Relaxed structures from a DFT study of Pt on Ta's site in Ta2O5 (C2/c)

They can include metastable forms and reference structures, such as a clean host or a free molecule. Learned potentials proposed many of the starting structures, and made any amorphous part.

A periodic cell (O50PtTa19, charge -1), relaxed in r2SCAN:
70
Lattice="6.4114 -7.3006 0.0282 -7.7548 -2.4335 5.341 -5.068 -7.3006 -5.3974" pbc="T T T"
Ta -0.662 -13.443 -4.135
O -5.354 -6.801 -4.077
Ta -3.628 -11.013 -3.953
Pt -3.519 -6.076 -3.826
O -1.764 -14.96 -3.395
O -1.798 -10.079 -3.382
O 2.104 -11.876 -2.824
O -4.305 -9.48 -2.843
O -0.76 -12.443 -2.562
O -7.174 -10.008 -2.585
O -0.788 -7.554 -2.553
O -3.289 -11.842 -2.013
O 3.125 -9.377 -1.992
O -3.287 -6.932 -1.982
Ta -1.472 -10.974 -1.472
Ta -7.854 -8.499 -1.47
O -6.095 -12.637 -1.383
O 0.309 -10.238 -1.359
O -6.077 -7.795 -1.38
Ta -1.429 -6.053 -1.416
Ta 2.085 -10.928 -1.26
Ta -4.304 -8.511 -1.288
O 0.346 -5.355 -1.338
Ta -4.36 -13.464 -1.212
Ta 2.126 -6.059 -1.234
O -2.433 -14.254 -0.695
O -8.876 -11.818 -0.721
O -2.461 -9.386 -0.701
O 3.967 -6.951 -0.671
O -2.457 -4.517 -0.703
O -4.982 -14.882 -0.182
O -4.977 -9.995 -0.157
O -4.978 -5.13 -0.157
O 1.452 -7.578 -0.149
O 1.437 -2.709 -0.118
O -7.855 -14.324 0.1
O -1.444 -11.887 0.142
O -7.834 -9.46 0.101
O -1.439 -7.028 0.136
O -1.446 -2.161 0.132
O -10.348 -10.092 0.604
O -3.96 -12.512 0.678
O -3.952 -7.636 0.663
O 2.461 -5.215 0.685
O -3.956 -2.784 0.65
Ta -8.564 -10.947 1.216
Ta -2.118 -8.55 1.243
Ta -8.514 -6.086 1.199
Ta -2.122 -3.668 1.245
O -6.767 -11.659 1.309
O -0.334 -9.231 1.336
O -6.747 -6.809 1.316
O -0.349 -4.383 1.321
Ta -4.997 -10.974 1.407
Ta 1.444 -8.515 1.444
Ta -4.977 -6.089 1.415
O -3.131 -10.082 1.983
O -9.502 -7.64 1.958
O -3.134 -5.208 1.983
O -5.63 -9.464 2.532
O 0.777 -7.035 2.535
O -5.637 -4.604 2.547
O -2.122 -7.558 2.8
O -8.524 -5.141 2.789
O -4.624 -6.956 3.349
O -4.616 -2.095 3.338
Ta -2.793 -10.947 3.923
Ta -2.786 -6.054 3.935
O -1.025 -10.221 3.997
Ta -5.671 -3.611 4.128

A periodic cell (O50PtTa19, charge +1, atomic moments summing to 1.8 μB), relaxed in r2SCAN:
70
Lattice="6.4114 -7.3006 0.0282 -7.7548 -2.4335 5.341 -5.068 -7.3006 -5.3974" pbc="T T T"
Ta -0.696 -13.43 -4.115
Ta -3.624 -10.971 -4
O -5.345 -6.82 -4.041
Pt -3.545 -6.08 -3.843
O -1.774 -14.949 -3.378
O -1.797 -10.077 -3.378
O -4.3 -9.475 -2.853
O 2.096 -11.888 -2.843
O -0.777 -12.424 -2.556
O -7.186 -10.015 -2.571
O -0.796 -7.557 -2.549
O -3.301 -6.92 -2.052
O -3.295 -11.813 -2.028
O 3.128 -9.391 -1.994
Ta -1.412 -10.913 -1.463
Ta -7.85 -8.517 -1.479
O -6.087 -7.797 -1.372
Ta -1.395 -6.054 -1.408
Ta -4.264 -13.301 -1.302
O -6.071 -12.691 -1.346
O 0.346 -10.215 -1.339
Ta -4.318 -8.534 -1.278
O 0.358 -5.341 -1.334
Ta 2.121 -10.935 -1.241
Ta 2.138 -6.06 -1.235
O -2.521 -14.279 -0.681
O -8.887 -11.823 -0.71
O -2.462 -9.378 -0.715
O 3.962 -6.957 -0.658
O -2.451 -4.521 -0.701
O -4.978 -10.022 -0.174
O -4.965 -5.142 -0.179
O 1.426 -2.696 -0.156
O -4.958 -14.922 -0.097
O 1.443 -7.556 -0.127
O -7.809 -14.36 0.102
O -1.473 -11.899 0.113
O -7.881 -9.459 0.107
O -1.446 -7.033 0.133
O -1.445 -2.163 0.141
O -10.403 -10.079 0.638
O -3.953 -7.644 0.644
O -3.985 -12.546 0.672
O 2.488 -5.197 0.695
O -3.955 -2.784 0.651
Ta -8.536 -10.96 1.222
Ta -8.509 -6.077 1.205
Ta -2.108 -3.678 1.249
O -6.763 -11.663 1.326
O -0.336 -9.238 1.332
Ta -2.118 -8.549 1.252
O -6.749 -6.809 1.297
O -0.335 -4.383 1.335
Ta -4.989 -10.964 1.422
Ta 1.438 -8.532 1.433
Ta -4.971 -6.103 1.399
O -9.529 -7.658 1.95
O -3.139 -10.088 1.977
O -3.131 -5.21 1.991
O -5.638 -9.465 2.532
O -5.649 -4.604 2.512
O 0.764 -7.049 2.579
O -2.12 -7.561 2.806
O -8.529 -5.144 2.79
O -4.617 -6.954 3.347
O -4.634 -2.09 3.351
Ta -2.787 -10.943 3.936
Ta -2.793 -6.066 3.938
O -1.023 -10.208 3.998
Ta -5.672 -3.621 4.072

A periodic cell (O50PtTa19, charge +3, atomic moments summing to 1.8 μB), relaxed in r2SCAN:
70
Lattice="6.4114 -7.3006 0.0282 -7.7548 -2.4335 5.341 -5.068 -7.3006 -5.3974" pbc="T T T"
Ta -0.752 -13.401 -4.14
Ta -3.626 -10.954 -3.99
O -5.324 -6.78 -4.001
Pt -3.558 -6.058 -3.807
O -1.779 -14.939 -3.371
O -1.789 -10.078 -3.372
O 2.085 -11.885 -2.852
O -4.291 -9.47 -2.849
O -0.746 -12.422 -2.569
O -7.195 -10.013 -2.57
O -0.815 -7.554 -2.558
O -3.302 -6.921 -2.055
O -3.262 -11.816 -2.041
O 3.132 -9.408 -1.997
Ta -1.413 -10.881 -1.454
Ta -7.858 -8.511 -1.493
O -6.07 -12.677 -1.356
O -6.097 -7.806 -1.358
Ta -1.376 -6.066 -1.383
Ta -4.264 -13.285 -1.318
O 0.354 -10.214 -1.336
Ta 2.141 -6.061 -1.254
O 0.366 -5.332 -1.333
Ta 2.125 -10.924 -1.193
Ta -4.336 -8.562 -1.25
O -2.536 -14.284 -0.682
O -8.897 -11.81 -0.701
O -2.457 -9.376 -0.713
O 3.961 -6.967 -0.661
O -2.447 -4.53 -0.708
O -4.98 -10.054 -0.179
O -4.961 -5.165 -0.198
O -5.002 -14.901 -0.079
O 1.442 -7.545 -0.127
O 1.446 -2.63 -0.126
O -7.801 -14.361 0.093
O -1.475 -11.898 0.111
O -7.954 -9.458 0.12
O -1.441 -2.167 0.147
O -1.435 -7.04 0.154
O -3.95 -7.663 0.639
O -3.956 -2.787 0.639
O -3.992 -12.574 0.667
O -10.419 -9.999 0.651
O 2.503 -5.186 0.694
Ta -8.484 -11.002 1.229
Ta -8.484 -6.068 1.184
Ta -2.095 -3.682 1.25
O -6.745 -11.688 1.342
O -0.334 -9.258 1.334
Ta -2.106 -8.551 1.266
O -6.748 -6.834 1.287
O -0.322 -4.385 1.336
Ta -4.969 -10.968 1.442
Ta 1.424 -8.525 1.426
Ta -4.963 -6.132 1.386
O -9.565 -7.675 1.946
O -3.138 -10.101 1.978
O -3.14 -5.21 1.986
O -5.646 -9.471 2.519
O -5.672 -4.61 2.463
O 0.757 -7.056 2.582
O -2.119 -7.562 2.816
O -8.533 -5.156 2.781
O -4.619 -6.95 3.336
O -4.637 -2.092 3.343
Ta -2.775 -10.95 3.937
Ta -2.787 -6.057 3.919
O -1.016 -10.206 4.021
Ta -5.658 -3.642 4.001

A periodic cell (O50PtTa19, charge -3), relaxed in r2SCAN:
70
Lattice="6.4114 -7.3006 0.0282 -7.7548 -2.4335 5.341 -5.068 -7.3006 -5.3974" pbc="T T T"
Ta -0.738 -13.49 -4.153
O -5.706 -7.173 -4.147
Ta -3.659 -11.042 -3.936
Pt -3.479 -6.183 -3.772
O -1.806 -10.108 -3.422
O -1.889 -14.961 -3.335
O 2.165 -11.933 -2.788
O -4.338 -9.514 -2.839
O -7.182 -9.983 -2.606
O -0.799 -7.611 -2.565
O -0.725 -12.474 -2.539
O -3.276 -11.862 -2.027
O 3.157 -9.38 -1.993
O -3.323 -7.021 -1.914
Ta -1.558 -6.066 -1.574
Ta -1.435 -10.991 -1.526
Ta -7.878 -8.494 -1.47
O 0.329 -10.202 -1.441
O -6.103 -7.811 -1.354
O -6.093 -12.673 -1.331
Ta 2.094 -10.936 -1.282
Ta -4.349 -8.575 -1.268
Ta -4.356 -13.515 -1.154
Ta 2.04 -6.054 -1.232
O 0.288 -5.435 -1.227
O -2.401 -14.22 -0.666
O -8.861 -11.861 -0.725
O -2.487 -9.411 -0.712
O 3.88 -6.95 -0.699
O -2.479 -4.535 -0.687
O -4.908 -14.911 -0.113
O -5.01 -10.036 -0.148
O 1.43 -7.615 -0.132
O -4.962 -5.096 -0.149
O 1.405 -2.732 -0.112
O -7.845 -14.372 0.103
O -1.315 -11.767 0.129
O -7.833 -9.487 0.092
O -1.453 -7.03 0.105
O -1.45 -2.216 0.071
O -10.307 -10.17 0.615
O -3.911 -12.484 0.685
O -3.982 -7.647 0.659
O 2.379 -5.233 0.665
O -3.967 -2.779 0.671
Ta -8.535 -10.989 1.189
Ta -2.097 -8.494 1.164
O -6.675 -6.744 1.239
Ta -8.45 -5.964 1.195
Ta -2.135 -3.66 1.222
O -6.733 -11.699 1.309
O -0.36 -9.273 1.343
Ta -4.944 -6.074 1.422
O -0.375 -4.397 1.359
Ta -4.974 -10.96 1.462
Ta 1.41 -8.533 1.461
O -3.177 -10.016 1.993
O -3.107 -5.207 2
O -9.03 -7.415 2.167
O -5.717 -9.477 2.525
O 0.712 -7.07 2.579
O -5.615 -4.598 2.572
O -8.434 -4.921 2.742
O -2.128 -7.568 2.786
O -4.648 -6.971 3.352
O -4.627 -2.113 3.374
Ta -2.758 -10.864 3.942
Ta -2.771 -6.106 3.937
O -0.99 -10.147 4.047
Ta -5.675 -3.627 4.17

A periodic cell (O50PtTa19, charge -3, atomic moments summing to 1.9 μB), relaxed in r2SCAN:
70
Lattice="6.4114 -7.3006 0.0282 -7.7548 -2.4335 5.341 -5.068 -7.3006 -5.3974" pbc="T T T"
Ta -0.705 -13.455 -4.135
O -5.526 -6.97 -4.078
Ta -3.641 -11.02 -3.929
Pt -3.567 -6.129 -3.863
O -1.805 -14.967 -3.362
O -1.783 -10.096 -3.4
O 2.05 -11.785 -2.824
O -4.297 -9.47 -2.844
O -7.17 -10.001 -2.579
O -0.792 -7.579 -2.552
O -0.743 -12.457 -2.535
O -3.267 -11.804 -2.047
O 3.142 -9.369 -1.979
O -3.277 -6.987 -1.823
Ta -1.455 -10.993 -1.472
Ta -7.858 -8.498 -1.465
O -6.098 -12.602 -1.394
Ta -1.478 -6.076 -1.446
Ta 2.079 -10.934 -1.26
O 0.302 -10.209 -1.336
Ta -4.303 -8.518 -1.267
O -6.086 -7.803 -1.343
O 0.326 -5.385 -1.309
Ta -4.376 -13.481 -1.211
Ta 2.097 -6.062 -1.229
O -8.838 -11.855 -0.759
O -2.441 -14.256 -0.68
O -2.462 -9.404 -0.684
O 3.944 -6.954 -0.677
O -2.463 -4.518 -0.688
O -5.042 -14.903 -0.35
O 1.455 -7.606 -0.155
O -4.966 -5.139 -0.15
O -4.966 -10.017 -0.133
O 1.434 -2.735 -0.126
O -7.85 -14.34 0.109
O -1.423 -11.879 0.142
O -7.828 -9.47 0.101
O -1.447 -2.179 0.123
O -1.416 -7.035 0.157
O -10.278 -10.214 0.56
O -3.959 -12.535 0.678
O -3.961 -7.663 0.71
O 2.406 -5.22 0.664
O -3.948 -2.771 0.708
Ta -8.565 -10.971 1.205
Ta -2.112 -8.548 1.223
Ta -8.523 -6.091 1.223
Ta -2.143 -3.665 1.247
O -6.747 -11.681 1.294
O -6.737 -6.805 1.313
O -0.362 -4.372 1.333
Ta -4.994 -10.989 1.431
O -0.338 -9.255 1.357
Ta -4.977 -6.093 1.43
Ta 1.433 -8.51 1.461
O -3.128 -10.079 1.997
O -9.381 -7.588 2.046
O -3.114 -5.226 1.982
O -5.652 -9.479 2.533
O 0.781 -6.995 2.487
O -5.613 -4.623 2.548
O -2.114 -7.58 2.805
O -8.501 -5.094 2.786
O -4.626 -6.975 3.354
O -4.625 -2.095 3.355
Ta -2.784 -10.928 3.932
Ta -2.759 -6.081 3.935
O -1.009 -10.227 4.012
Ta -5.658 -3.635 4.154

A periodic cell (O50PtTa19, charge -2, atomic moments summing to 0.9 μB), relaxed in r2SCAN:
70
Lattice="6.4114 -7.3006 0.0282 -7.7548 -2.4335 5.341 -5.068 -7.3006 -5.3974" pbc="T T T"
Ta -0.701 -13.455 -4.136
O -5.519 -6.961 -4.084
Ta -3.644 -11.019 -3.948
Pt -3.534 -6.122 -3.852
O -1.819 -14.963 -3.374
O -1.805 -10.085 -3.398
O 2.103 -11.881 -2.832
O -4.318 -9.483 -2.845
O -7.18 -9.998 -2.588
O -0.783 -7.566 -2.554
O -0.756 -12.45 -2.545
O -3.291 -11.841 -2.024
O 3.133 -9.376 -1.999
O -3.283 -6.953 -1.974
Ta -1.464 -10.985 -1.479
Ta -7.86 -8.495 -1.468
O -6.096 -12.638 -1.374
O 0.312 -10.226 -1.379
O -6.085 -7.799 -1.36
Ta -1.438 -6.042 -1.445
Ta 2.085 -10.936 -1.287
Ta -4.304 -8.505 -1.295
O 0.342 -5.357 -1.307
Ta -4.365 -13.482 -1.201
Ta 2.112 -6.061 -1.24
O -2.431 -14.246 -0.683
O -8.87 -11.836 -0.733
O -2.47 -9.387 -0.707
O 3.934 -6.95 -0.686
O -2.464 -4.517 -0.697
O -4.984 -14.895 -0.202
O -4.977 -9.995 -0.156
O 1.44 -7.588 -0.152
O -4.972 -5.124 -0.162
O 1.421 -2.714 -0.12
O -7.857 -14.339 0.099
O -1.419 -11.855 0.141
O -7.836 -9.467 0.096
O -1.444 -7.028 0.128
O -1.456 -2.171 0.116
O -10.322 -10.134 0.587
O -3.951 -12.51 0.677
O -3.959 -7.636 0.664
O 2.414 -5.215 0.667
O -3.963 -2.78 0.66
Ta -8.568 -10.956 1.213
Ta -2.118 -8.541 1.222
Ta -8.509 -6.072 1.217
Ta -2.139 -3.66 1.24
O -6.76 -11.667 1.295
O -0.345 -9.243 1.337
O -6.728 -6.79 1.306
O -0.366 -4.378 1.328
Ta -4.996 -10.972 1.407
Ta 1.433 -8.518 1.445
Ta -4.97 -6.081 1.411
O -3.144 -10.064 1.983
O -9.355 -7.571 2.047
O -3.126 -5.208 1.985
O -5.656 -9.469 2.523
O 0.753 -7.036 2.534
O -5.626 -4.604 2.549
O -2.124 -7.562 2.793
O -8.494 -5.076 2.782
O -4.627 -6.963 3.344
O -4.625 -2.098 3.346
Ta -2.787 -10.924 3.926
Ta -2.781 -6.068 3.937
O -1.018 -10.201 4.006
Ta -5.673 -3.616 4.138

A periodic cell (O50PtTa19, atomic moments summing to 0.9 μB), relaxed in r2SCAN:
70
Lattice="6.4114 -7.3006 0.0282 -7.7548 -2.4335 5.341 -5.068 -7.3006 -5.3974" pbc="T T T"
Ta -0.677 -13.45 -4.125
O -5.364 -6.813 -4.078
Ta -3.627 -10.991 -3.987
Pt -3.527 -6.067 -3.845
O -1.78 -14.961 -3.386
O -1.803 -10.085 -3.384
O 2.094 -11.891 -2.832
O -4.307 -9.483 -2.848
O -0.773 -12.436 -2.558
O -7.187 -10.015 -2.578
O -0.794 -7.559 -2.55
O -3.295 -11.831 -2.015
O 3.123 -9.386 -1.995
O -3.292 -6.929 -2.037
Ta -1.437 -10.944 -1.474
Ta -7.856 -8.512 -1.472
O 0.331 -10.225 -1.353
O -6.084 -7.798 -1.379
Ta -1.414 -6.054 -1.416
Ta -4.295 -13.359 -1.265
O -6.078 -12.689 -1.344
Ta 2.103 -10.932 -1.251
Ta -4.313 -8.521 -1.289
O 0.348 -5.348 -1.337
Ta 2.129 -6.062 -1.232
O -2.486 -14.272 -0.688
O -8.881 -11.821 -0.718
O -2.465 -9.382 -0.715
O 3.957 -6.954 -0.664
O -2.456 -4.522 -0.703
O -5.011 -14.936 -0.163
O -4.979 -10.008 -0.169
O -4.973 -5.137 -0.17
O 1.44 -7.571 -0.133
O 1.426 -2.711 -0.147
O -7.858 -14.336 0.108
O -1.464 -11.889 0.124
O -7.851 -9.462 0.105
O -1.449 -7.031 0.132
O -1.454 -2.165 0.134
O -10.373 -10.099 0.624
O -3.963 -2.79 0.649
O -3.981 -12.532 0.673
O -3.959 -7.64 0.652
O 2.451 -5.212 0.687
Ta -8.555 -10.954 1.218
Ta -2.124 -8.548 1.243
Ta -8.514 -6.08 1.199
Ta -2.117 -3.677 1.246
O -6.768 -11.662 1.316
O -0.34 -9.232 1.335
O -6.751 -6.803 1.304
O -0.346 -4.384 1.336
Ta -4.997 -10.966 1.411
Ta 1.441 -8.53 1.438
Ta -4.974 -6.092 1.407
O -3.141 -10.084 1.978
O -9.511 -7.643 1.956
O -3.134 -5.211 1.987
O -5.641 -9.468 2.535
O -5.641 -4.604 2.535
O 0.764 -7.05 2.574
O -2.128 -7.561 2.801
O -8.531 -5.139 2.786
O -4.623 -6.957 3.348
O -4.631 -2.089 3.352
Ta -2.795 -10.946 3.927
Ta -2.802 -6.071 3.941
O -1.028 -10.224 3.995
Ta -5.674 -3.614 4.105

A periodic cell (O50PtTa19, charge +2, atomic moments summing to 2.7 μB), relaxed in r2SCAN:
70
Lattice="6.4114 -7.3006 0.0282 -7.7548 -2.4335 5.341 -5.068 -7.3006 -5.3974" pbc="T T T"
Ta -0.732 -13.409 -4.123
Ta -3.625 -10.961 -3.994
O -5.334 -6.799 -4.017
Pt -3.557 -6.073 -3.83
O -1.775 -14.944 -3.373
O -1.79 -10.079 -3.373
O -4.295 -9.472 -2.851
O 2.097 -11.891 -2.845
O -0.76 -12.42 -2.563
O -7.187 -10.017 -2.567
O -0.801 -7.559 -2.553
O -3.299 -6.922 -2.058
O -3.28 -11.813 -2.036
O 3.133 -9.398 -1.995
Ta -1.411 -10.895 -1.455
Ta -7.856 -8.514 -1.488
O -6.071 -12.683 -1.351
O -6.093 -7.802 -1.364
Ta -1.384 -6.061 -1.401
Ta -4.261 -13.287 -1.31
O 0.353 -10.217 -1.334
Ta -4.329 -8.552 -1.263
O 0.363 -5.336 -1.336
Ta 2.128 -10.93 -1.216
Ta 2.142 -6.062 -1.248
O -2.534 -14.285 -0.681
O -8.893 -11.814 -0.704
O -2.459 -9.376 -0.716
O 3.964 -6.958 -0.66
O -2.45 -4.528 -0.707
O -4.979 -10.039 -0.177
O -4.964 -5.154 -0.186
O -5.005 -14.927 -0.097
O 1.443 -7.548 -0.127
O 1.441 -2.653 -0.135
O -7.802 -14.358 0.099
O -1.477 -11.902 0.111
O -7.925 -9.461 0.114
O -1.441 -7.036 0.141
O -1.443 -2.165 0.144
O -3.951 -7.654 0.64
O -3.956 -2.786 0.644
O -3.993 -12.561 0.666
O -10.416 -10.029 0.658
O 2.497 -5.19 0.694
Ta -8.499 -10.986 1.229
Ta -8.503 -6.075 1.197
O -6.748 -11.678 1.337
O -0.335 -9.247 1.331
Ta -2.112 -8.548 1.259
O -6.752 -6.821 1.291
O -0.328 -4.383 1.334
Ta -2.102 -3.679 1.251
Ta -4.97 -10.969 1.432
Ta 1.431 -8.527 1.427
Ta -4.968 -6.121 1.39
O -9.558 -7.667 1.949
O -3.135 -10.093 1.976
O -3.138 -5.21 1.989
O -5.639 -9.469 2.523
O -5.665 -4.605 2.484
O 0.76 -7.055 2.585
O -2.12 -7.56 2.811
O -8.53 -5.147 2.785
O -4.619 -6.949 3.342
O -4.632 -2.092 3.342
Ta -2.781 -10.945 3.94
Ta -2.788 -6.061 3.929
O -1.016 -10.207 4.017
Ta -5.659 -3.632 4.028

A periodic cell (O120PtTa47, charge -1), relaxed in r2SCAN:
168
Lattice="-12.8228 0 -0.0563 -3.7247 7.3006 -10.7666 -3.7247 -7.3006 -10.7666" pbc="T T T"
O -17.795 -0.37 -20.922
O -7.742 0.5 -20.206
O -10.567 -0.356 -19.544
O -13.091 0.263 -18.991
O -15.994 -0.268 -18.73
O -12.079 -2.094 -18.178
O -18.497 0.362 -18.165
Ta -10.246 -1.197 -17.606
Ta -16.636 1.238 -17.603
O -8.47 -0.494 -17.505
O -14.866 1.94 -17.515
Ta -6.701 -1.208 -17.418
Ta -13.091 1.22 -17.416
O -17.671 -2.086 -16.891
O -17.662 2.78 -16.884
O -11.255 0.34 -16.847
O -7.358 -2.708 -16.298
O -13.76 -0.28 -16.292
O -7.356 2.162 -16.293
O -10.244 -2.172 -16.037
O -16.653 0.265 -16.044
O -10.241 2.691 -16.021
O -12.752 -2.795 -15.497
O -6.344 -0.35 -15.471
O -12.753 2.089 -15.477
Ta -10.91 -3.675 -14.917
O -15.557 -1.955 -14.852
Ta -17.33 -1.247 -14.939
Ta -10.918 1.198 -14.898
Ta -17.327 3.628 -14.942
O -9.134 -4.386 -14.83
O -9.139 0.49 -14.814
O -15.551 2.925 -14.839
Ta -7.361 -3.679 -14.727
Ta -13.777 -1.271 -14.722
Ta -7.363 1.194 -14.73
Ta -13.779 3.648 -14.735
O -5.525 -2.785 -14.154
O -11.935 -0.353 -14.168
O -11.923 4.515 -14.166
O -5.52 2.082 -14.146
O -14.433 -4.612 -13.651
O -8.033 -2.174 -13.614
O -14.447 0.255 -13.629
O -8.029 2.699 -13.607
O -14.424 5.136 -13.612
O -17.327 -5.135 -13.379
O -17.333 -0.276 -13.373
O -17.33 4.591 -13.371
O -10.906 -2.715 -13.347
O -10.916 2.163 -13.33
O -7.013 -4.524 -12.79
O -13.425 -2.118 -12.798
O -7.021 0.339 -12.78
O -13.424 2.773 -12.798
O -7.013 5.207 -12.781
Ta -11.572 -6.07 -12.23
Ta -5.17 -3.629 -12.197
O -16.23 -2.916 -12.174
Ta -11.621 -1.227 -12.236
Ta -5.178 1.227 -12.201
O -16.224 1.931 -12.162
Ta -11.589 3.675 -12.217
Ta -5.174 6.096 -12.201
O -9.793 -5.362 -12.142
O -9.827 -0.515 -12.143
Ta -14.445 1.228 -12.068
O -9.808 4.372 -12.129
Ta -8.019 -6.062 -12.026
Ta -14.495 -3.746 -12
Ta -8.051 -1.206 -12.044
Ta -8.033 3.667 -12.039
Ta -14.456 6.142 -12.039
O -12.565 -4.528 -11.482
O -6.195 -2.088 -11.464
O -12.605 0.34 -11.485
O -6.19 2.775 -11.462
O -12.602 5.212 -11.481
O -15.119 -5.161 -10.976
O -15.119 4.592 -10.962
O -8.698 -2.71 -10.923
O -15.11 -0.273 -10.949
O -8.7 2.157 -10.928
O -8.691 7.029 -10.926
O -11.555 -7.031 -10.662
O -11.586 2.7 -10.653
O -5.172 -4.593 -10.633
O -11.575 -2.16 -10.645
O -5.178 0.263 -10.632
O -5.174 5.13 -10.632
O -7.674 -5.215 -10.104
O -14.09 -2.787 -10.113
O -7.689 -0.354 -10.099
O -14.097 2.083 -10.123
O -7.685 4.516 -10.095
Ta -12.235 -3.664 -9.556
Ta -5.737 -6.141 -9.522
Ta -5.845 -1.248 -9.521
O -10.479 0.487 -9.45
Ta -12.254 1.191 -9.545
Ta -5.844 3.628 -9.514
O -10.48 5.379 -9.451
Ta -12.276 6.087 -9.545
O -10.467 -4.383 -9.445
Ta -8.68 -3.698 -9.362
O -4.066 -1.945 -9.424
Ta -15.109 -1.249 -9.386
Ta -8.702 1.191 -9.358
O -4.066 2.924 -9.424
Ta -15.11 3.633 -9.395
Ta -8.701 6.071 -9.354
Pt -14.997 -6.084 -9.251
O -13.226 -5.219 -8.798
O -6.854 -2.788 -8.778
O -13.269 -0.352 -8.805
O -6.86 2.08 -8.783
O -13.273 4.516 -8.804
O -2.964 -4.581 -8.226
O -9.359 -2.18 -8.238
O -2.955 0.262 -8.215
O -9.37 2.698 -8.248
O -2.962 5.135 -8.22
O -12.251 -2.709 -7.972
O -5.846 -0.273 -7.955
O -12.259 2.16 -7.975
O -5.834 -5.143 -7.949
O -5.843 4.587 -7.943
O -8.356 -4.536 -7.405
O -14.761 -2.083 -7.438
O -8.352 0.34 -7.416
O -14.769 2.778 -7.441
Ta -12.918 -1.208 -6.86
Ta -12.928 3.669 -6.865
Ta -6.504 -3.666 -6.84
O -11.142 -0.504 -6.768
Ta -6.513 1.227 -6.834
O -11.151 4.37 -6.768
Ta -2.962 -3.639 -6.66
O -4.738 -2.931 -6.74
Ta -9.361 -1.214 -6.673
O -4.736 1.933 -6.744
Ta -9.376 3.661 -6.674
Ta -2.957 1.23 -6.65
O -7.527 -2.103 -6.094
O -13.941 0.342 -6.123
O -7.529 2.774 -6.101
O -10.036 2.154 -5.57
O -10.044 -2.704 -5.547
O -3.63 -0.272 -5.531
O -12.927 -2.167 -5.286
O -6.51 0.261 -5.268
O -12.933 2.699 -5.295
O -2.617 -2.785 -4.706
O -9.02 -0.35 -4.728
O -2.617 2.081 -4.702
Ta -7.191 -1.243 -4.151
Ta -13.595 1.193 -4.177
O -5.408 -1.945 -4.055
O -11.82 0.486 -4.091
Ta -3.636 -1.236 -3.961
Ta -10.047 1.206 -3.983
O -1.789 -0.353 -3.383
O -8.193 2.081 -3.417
O -4.288 0.261 -2.833
O -7.177 -0.275 -2.584
O -9.684 0.344 -2.052
O -12.503 -0.487 -1.423
O -2.45 0.342 -0.692
